Relaxed structures: Fm-3m NbN(100) on I41/amd WB(112)

4 cells of NbN(100) on 1 of WB(112), with [001] along [1-10]; the film is strained by +0.3% and −1.2% in the plane and +0.4% along its normal. The learned potential PET-MAD placed the film on the substrate, for up to three pairs of terminations. DFT then relaxed up to 6 Å on each side of the interface, with the rest of the substrate held and the rest of the film rigid, and the same atoms of each slab alone.

The interface (24 B, 24 N, 24 Nb and 24 W atoms), relaxed in r2SCAN+rVV10:
96
Lattice="4.4171 0 0 0 8.7029 0 0 0 38.4" pbc="T T F"
B 3.286 1.591 6.874
B 0.028 5.942 6.874
B 2.27 0.191 7.091
B 1.048 4.543 7.096
W 1.096 2.173 7.196
W 2.223 6.526 7.195
W 3.286 3.921 7.495
W 0.033 8.273 7.494
B 1.09 0.96 9.019
B 2.221 5.311 9.017
W 3.291 1.65 9.21
W 0.022 6.001 9.209
W 1.095 3.353 9.575
W 2.217 7.703 9.575
B 3.308 4.036 9.742
B 0.002 8.387 9.743
B 3.307 0.416 11.121
B 0.004 4.769 11.121
W 1.095 1.101 11.288
W 2.217 5.453 11.286
W 3.313 2.824 11.734
W 0 7.175 11.734
B 1.104 3.49 11.909
B 2.209 7.841 11.909
B 2.209 4.224 13.244
B 1.104 8.576 13.244
W 3.306 0.554 13.426
W 0.008 4.906 13.427
W 1.088 2.278 13.885
W 2.225 6.629 13.886
B 3.305 2.953 14.052
B 0.008 7.305 14.052
B 4.416 3.681 15.394
B 3.318 8.03 15.39
W 2.2 4.335 15.593
W 1.117 8.685 15.591
W 3.318 1.717 15.997
W 0.002 6.068 15.996
B 1.113 2.371 16.203
B 2.203 6.721 16.203
B 2.21 3.119 17.601
W 0.002 3.809 17.637
B 1.103 7.473 17.615
W 3.311 8.162 17.63
W 1.085 1.145 18.175
W 2.229 5.503 18.185
B 3.296 1.835 18.281
B 0.017 6.185 18.277
Nb 1.833 3.1 20.015
Nb 1.58 7.466 20.036
Nb 3.739 0.891 20.328
Nb 4.036 5.252 20.339
N 1.497 0.94 20.378
N 1.86 5.28 20.376
N 3.978 3.125 20.646
N 3.852 7.479 20.654
N 1.764 3.124 22.443
N 1.703 7.475 22.446
N 3.759 0.96 22.582
N 3.853 5.311 22.595
Nb 1.532 0.961 22.682
Nb 3.998 3.132 22.724
Nb 1.637 5.292 22.676
Nb 3.948 7.496 22.737
Nb 1.549 3.13 24.72
Nb 1.512 7.469 24.727
N 1.837 0.943 24.841
Nb 4.027 0.943 24.807
N 1.884 5.299 24.816
Nb 4.075 5.31 24.833
N 3.736 3.129 24.882
N 3.699 7.475 24.883
Nb 1.662 0.946 26.985
N 3.87 0.946 26.985
N 1.662 3.122 26.985
Nb 3.87 3.122 26.985
Nb 1.662 5.297 26.985
N 3.87 5.297 26.985
N 1.662 7.473 26.985
Nb 3.87 7.473 26.985
N 1.667 0.947 29.151
N 3.876 3.122 29.151
N 1.667 5.298 29.151
N 3.876 7.474 29.151
Nb 3.877 0.948 29.345
Nb 1.668 3.124 29.345
Nb 3.877 5.3 29.345
Nb 1.668 7.475 29.345
Nb 1.671 0.948 31.269
Nb 3.88 3.123 31.269
Nb 1.671 5.299 31.269
Nb 3.88 7.475 31.269
N 3.881 0.948 31.548
N 1.672 3.124 31.548
N 3.881 5.299 31.548
N 1.672 7.475 31.548

The strained slab of Fm-3m NbN(100) alone (24 N and 24 Nb atoms), relaxed in r2SCAN+rVV10:
48
Lattice="4.4171 0 0 0 8.7029 0 0 0 25.6" pbc="T T F"
N 1.659 1.015 7.132
N 3.84 3.19 7.129
N 1.66 5.367 7.128
N 3.841 7.542 7.13
Nb 3.894 1.014 7.462
Nb 1.606 3.192 7.462
Nb 3.894 5.365 7.462
Nb 1.606 7.541 7.462
Nb 3.976 3.188 9.449
Nb 1.524 5.358 9.449
Nb 1.523 1.007 9.451
N 3.712 1.012 9.511
N 1.786 3.182 9.511
N 3.714 5.363 9.511
N 1.787 7.533 9.511
Nb 3.976 7.54 9.45
N 1.776 0.99 11.658
Nb 3.983 0.987 11.705
Nb 1.519 3.166 11.706
N 3.724 3.163 11.657
N 1.776 5.342 11.656
Nb 3.983 5.338 11.706
Nb 1.519 7.517 11.705
N 3.724 7.514 11.657
Nb 1.643 0.978 13.86
N 3.852 0.978 13.86
N 1.643 3.153 13.86
Nb 3.852 3.153 13.86
Nb 1.643 5.329 13.86
N 3.852 5.329 13.86
N 1.643 7.505 13.86
Nb 3.852 7.505 13.86
N 1.649 0.978 16.026
N 3.857 3.154 16.026
N 1.649 5.33 16.026
N 3.857 7.506 16.026
Nb 3.858 0.98 16.22
Nb 1.65 3.155 16.22
Nb 3.858 5.331 16.22
Nb 1.65 7.507 16.22
Nb 1.653 0.979 18.144
Nb 3.862 3.155 18.144
Nb 1.653 5.331 18.144
Nb 3.862 7.506 18.144
N 3.862 0.98 18.423
N 1.654 3.155 18.423
N 3.862 5.331 18.423
N 1.654 7.507 18.423
